Relaxed structures from a DFT study of Cl on O's site next to Ge on Al's site in Al2O3 (R-3c)

They can include metastable forms, forms that only their symmetry keeps from distorting, and reference structures, such as a clean host or a free molecule. Many lattices were held, and may come from another functional. Learned potentials proposed many of the starting structures, and made any amorphous part.

A supercell with the defect (75 Al, 1 Cl, 1 Ge and 113 O atoms), relaxed in r2SCAN:
190
Lattice="4.7596 10.9917 -4.3321 7.1393 -9.6178 -4.3321 -11.8989 -1.374 -4.3321" pbc="T T T"
Al -0.006 -0.015 -11.07
Al 0 -2.759 -10.597
Al -2.377 1.38 -10.592
Al 2.365 1.37 -10.587
O -0.928 -4.144 -9.762
O 1.655 -2.859 -9.754
O -3.093 -2.752 -9.771
O -0.715 -1.264 -9.753
O 4.029 -1.258 -9.753
O 4.027 1.27 -9.756
O 1.649 2.865 -9.76
O -0.914 4.125 -9.759
O -3.309 -5.07 -9.729
O -3.304 0.024 -9.745
O 1.462 -0.006 -9.745
O 6.212 0.002 -9.742
O -0.732 1.259 -9.748
O -3.103 2.865 -9.747
O -3.107 5.382 -9.746
Al -4.844 -5.455 -8.877
Al 0.071 -5.47 -8.883
Al 2.38 -1.377 -8.921
Al 7.137 -1.362 -8.906
Al -2.364 -1.338 -8.916
Al -4.747 2.744 -8.899
Al 0 2.745 -8.917
Al 4.763 2.75 -8.904
Al -2.381 6.865 -8.903
Al -4.781 -8.293 -8.431
Al -2.412 -4.068 -8.427
Al 2.414 -4.119 -8.422
Al -4.732 -0.002 -8.429
Al 0.012 -0.008 -8.435
Al 4.757 0.001 -8.424
Al 9.515 0.009 -8.424
Al -2.366 4.125 -8.427
Al 2.377 4.129 -8.438
Al -4.762 8.225 -8.422
O -6.415 -8.356 -7.579
O -1.653 -8.35 -7.599
O -4.025 -6.757 -7.623
O -6.235 -5.485 -7.578
O -1.465 -5.505 -7.629
O 3.321 -5.495 -7.571
O 0.747 -4.238 -7.583
O 5.481 -4.216 -7.576
O -6.416 -2.635 -7.573
O -1.644 -2.635 -7.586
O 3.115 -2.636 -7.584
O 7.849 -2.603 -7.606
O -3.824 -1.367 -7.573
O 0.92 -1.397 -7.6
O 5.67 -1.36 -7.577
O 10.449 -1.354 -7.593
O -1.633 -0.117 -7.59
O 3.097 -0.118 -7.604
O 7.858 -0.093 -7.591
O -3.99 1.49 -7.592
O 0.73 1.483 -7.609
O 5.48 1.488 -7.58
O 10.24 1.484 -7.573
O -1.447 2.747 -7.591
O -6.148 2.751 -7.563
O 3.301 2.753 -7.601
O 8.056 2.754 -7.574
O -3.997 4.026 -7.572
O 0.731 4.015 -7.595
O 5.481 4.011 -7.575
O -6.4 5.604 -7.581
O -1.648 5.615 -7.593
O 3.106 5.608 -7.596
O -3.833 6.87 -7.58
O 0.921 6.873 -7.601
O -6.407 8.125 -7.585
O -1.652 8.137 -7.579
O -4.027 9.719 -7.58
O -3.842 -9.644 -7.546
O 0.778 -6.756 -7.489
O -4.051 -4.209 -7.536
O -6.352 -0.136 -7.55
Al 9.508 -2.716 -6.783
Al 2.377 1.383 -6.81
Al -0.006 5.506 -6.758
Al -7.139 -6.871 -6.736
Al -2.385 -6.863 -6.75
Al 2.422 -6.87 -6.706
Al 0 -2.763 -6.746
Al -4.761 -2.733 -6.725
Al 4.76 -2.733 -6.731
Al -2.352 1.361 -6.742
Al 7.132 1.382 -6.74
Al -4.749 5.507 -6.736
Al 4.751 5.496 -6.739
Al -2.376 9.615 -6.733
Al -6.8 1.346 -6.554
Al -4.759 -5.479 -6.252
Al 4.773 -5.492 -6.253
Al -2.377 -1.389 -6.269
Al 2.37 -1.408 -6.29
Al 7.145 -1.359 -6.254
Al 4.744 2.744 -6.255
Al -0.001 2.754 -6.268
Al -2.376 6.879 -6.259
Al 2.386 6.894 -6.282
Al 7.138 6.852 -6.251
Al 2.384 -9.617 -6.234
Al 0.024 -5.512 -6.241
Al -7.13 -1.397 -6.245
Al -4.661 2.795 -6.244
Ge -9.542 2.868 -5.783
O 1.577 0.044 -5.482
O 3.816 1.312 -5.464
O 1.421 5.548 -5.47
O 4.045 6.775 -5.456
O 4.022 -9.742 -5.404
O 6.333 -8.169 -5.434
O 1.664 -8.137 -5.388
O -0.924 -6.872 -5.422
O 3.841 -6.858 -5.402
O -3.106 -5.608 -5.43
O 1.662 -5.604 -5.387
O 6.422 -5.599 -5.42
O -5.497 -4.01 -5.405
O -0.728 -4.029 -5.428
O 4.029 -4.011 -5.409
O -8.06 -2.76 -5.414
O 1.456 -2.767 -5.424
O -3.297 -2.748 -5.416
O 6.168 -2.705 -5.404
O -10.242 -1.523 -5.42
O -5.473 -1.497 -5.399
O -0.737 -1.519 -5.428
O 4.002 -1.481 -5.417
O -7.789 0.086 -5.362
O -3.058 0.095 -5.408
O 6.411 0.119 -5.413
O -10.588 1.13 -5.394
O -5.452 1.333 -5.384
O -0.912 1.368 -5.429
O -3.056 2.645 -5.409
O 1.649 2.616 -5.448
O 6.396 2.636 -5.406
O 4.007 4.237 -5.427
O -5.42 4.259 -5.399
O -0.74 4.251 -5.449
O -3.278 5.512 -5.409
O 6.217 5.484 -5.406
O -0.741 6.777 -5.421
O 6.413 8.335 -5.413
O 1.652 8.36 -5.422
O 3.838 9.616 -5.422
O -7.46 2.582 -5.327
Al 4.736 -8.253 -4.573
Al -2.38 -4.122 -4.586
Al 2.384 -4.127 -4.565
Al -9.498 -0.054 -4.56
Al -0.073 -0.045 -4.582
Al 4.772 -0.011 -4.577
Al -2.358 4.133 -4.568
Al 2.292 4.245 -4.619
Al 4.756 8.24 -4.582
Al -4.679 -0.045 -4.54
Al 2.268 1.134 -4.247
Al 2.374 -6.864 -4.073
Al -4.764 -2.759 -4.091
Al 0.004 -2.77 -4.096
Al 4.73 -2.732 -4.089
Al -2.367 1.385 -4.085
Al -0.035 5.526 -4.1
Al 4.766 5.494 -4.089
Al -7.086 1.381 -3.986
O 3.098 5.489 -3.365
O 0.925 -4.133 -3.252
O -1.651 -2.86 -3.263
O 0.722 -1.284 -3.258
O 3.29 -0.052 -3.275
O -1.469 -0.019 -3.263
O 0.701 1.215 -3.292
O -1.642 2.865 -3.252
O 0.854 4.121 -3.348
O 3.111 -5.388 -3.235
O 3.1 -2.871 -3.245
O -4.022 -1.279 -3.242
O -6.186 -0.003 -3.217
O -3.991 1.252 -3.211
Cl 3.194 2.751 -3.222
Al -2.376 -1.379 -2.402
Al 2.367 -1.402 -2.398
Al 0.017 2.748 -2.442
Al -0.008 0.001 -1.922
